Relaxed surfaces of Ca3TeO6 (P21/c)

Miller indices refer to the conventional cell with roughly a = 5.6 Å, b = 5.8 Å, c = 9.7 Å, beta = 124.5°. A slab's termination, or an adsorbate's site, needn't be the most stable one. Unless it was free, the lattice is the bulk crystal's, which may come from another functional.

A (010) slab (12 Ca, 24 O and 4 Te atoms), relaxed in r2SCAN+rVV10:
40
Lattice="5.5418 0 0 -0.0433 7.9835 0 0 0 26.8892" pbc="T T F"
O 4.489 4.664 7.705
O 1.636 3.672 8.219
Ca 2.787 5.555 8.847
O 4.964 2.15 8.939
Te -0.005 3.994 9.078
Ca 5.464 0.007 9.168
O 0.584 5.872 9.45
Ca 2.759 2.264 9.552
O 3.518 7.488 10.175
O 4 4.309 10.313
O 0.953 3.568 10.797
O 1.198 0.506 10.884
O 3.4 1.789 11.717
Ca 5.444 5.83 11.667
Te 2.71 7.967 11.894
Ca 2.742 3.964 12.15
O 2.119 6.171 12.236
Ca 0.07 2.021 12.287
O 4.318 7.542 12.85
O 4.583 4.496 13.381
O 1.834 0.504 13.508
O 1.569 3.55 14.04
Ca 2.82 6.013 14.602
O 4.912 2.179 14.654
Ca 5.491 7.956 14.739
Te 5.502 3.975 14.995
Ca 2.695 1.838 15.222
O 0.607 5.781 15.172
O 3.948 4.498 16.005
O 3.703 7.559 16.093
O 1.251 0.317 16.576
O 0.769 3.496 16.714
Ca -0.034 6.256 17.337
O 3.377 1.88 17.439
Ca 2.672 3.999 17.722
Te 2.788 0.003 17.811
Ca 0.038 1.564 18.042
O 2.172 6.142 17.951
O 4.385 7.664 18.67
O 1.74 0.672 19.184

A (010) slab (12 Ca, 24 O and 4 Te atoms), relaxed in r2SCAN+rVV10:
40
Lattice="5.5418 0 0 -0.0433 7.9835 0 0 0 26.3105" pbc="T T F"
O 2.135 0.069 7.864
O 1.586 3.792 7.959
O 4.977 2.226 8.437
Ca 0.1 0.074 8.587
Ca 2.601 6.084 8.576
Ca 2.738 1.895 8.887
Te 0.046 3.915 8.984
O 0.304 5.815 8.997
O 3.834 4.301 9.589
O 3.762 7.405 10.171
O 1.166 0.351 10.668
O 0.772 3.578 10.657
O 3.38 1.825 11.315
Ca 5.434 6.164 11.399
Te 2.783 0.033 11.681
Ca 2.801 3.983 11.659
O 2.14 6.194 11.979
Ca 0.064 1.877 12.093
O 4.301 7.672 12.772
O 4.561 4.599 13.04
O 1.811 0.607 13.27
O 1.552 3.68 13.539
Ca 2.814 5.869 14.218
O 4.932 2.202 14.332
Te -0.01 4.025 14.629
Ca 0.009 7.975 14.652
Ca 2.685 2.172 14.911
O 0.588 5.817 14.996
O 3.915 4.343 15.643
O 3.522 7.57 15.653
O 1.012 3.413 16.14
O 1.085 0.309 16.721
O 3.097 1.823 17.313
Te 2.795 7.907 17.326
Ca 5.487 5.887 17.424
Ca 5.393 2.092 17.735
Ca 2.849 4.066 17.723
O 2.185 6.218 17.873
O 4.885 4.061 18.446
O 4.335 7.783 18.351

A (010) slab (18 Ca, 36 O and 6 Te atoms), relaxed in r2SCAN+rVV10 with the first 24 atoms held:
60
Lattice="5.5418 0 0 -0.0433 7.9835 0 0 0 32.6791" pbc="T T F"
O 4.293 7.586 13.029
O 4.577 4.546 13.3
O 1.828 0.554 13.589
O 1.544 3.594 13.86
O 4.902 2.194 14.583
Ca 2.829 5.951 14.57
Ca 0 0 14.892
Te -0.022 3.992 14.892
Ca 2.67 2.032 15.214
O 0.597 5.79 15.202
O 3.954 4.389 15.924
O 3.671 7.429 16.195
O 0.922 3.437 16.484
O 1.205 0.397 16.755
O 3.389 1.798 17.477
Ca 5.419 6.024 17.465
Te 2.771 0 17.787
Ca 2.749 3.992 17.787
Ca 0.079 1.959 18.109
O 2.109 6.185 18.097
O 4.293 7.586 18.819
O 4.577 4.546 19.09
O 1.828 0.554 19.379
O 1.544 3.594 19.65
O 4.551 4.705 7.672
O 1.683 3.688 8.19
Ca 2.83 5.574 8.801
O 4.99 2.162 8.896
Te 0.039 4.01 9.05
Ca 5.496 0.027 9.193
O 0.638 5.887 9.443
Ca 2.794 2.281 9.544
O 4.031 4.324 10.259
O 3.621 7.454 10.312
O 0.977 3.55 10.746
O 1.229 0.483 10.924
O 3.414 1.809 11.73
Ca 5.438 5.939 11.655
Te 2.775 0.014 11.985
Ca 2.76 4.016 12.058
Ca 0.102 2.028 12.299
O 2.112 6.206 12.291
O 4.905 2.215 20.388
Ca 2.851 6.02 20.38
Ca 0.011 0.024 20.621
Te -0.018 4.006 20.694
O 0.621 5.801 20.949
Ca 2.688 1.947 21.024
O 3.979 4.475 21.755
O 3.727 7.541 21.934
O 1.282 0.333 22.42
O 0.871 3.463 22.367
Ca 0.001 6.272 23.135
O 3.43 1.896 23.236
Ca 2.703 4.019 23.486
Te 2.831 0.019 23.629
O 2.198 6.153 23.783
Ca 0.081 1.582 23.878
O 4.433 7.679 24.489
O 1.802 0.713 25.007
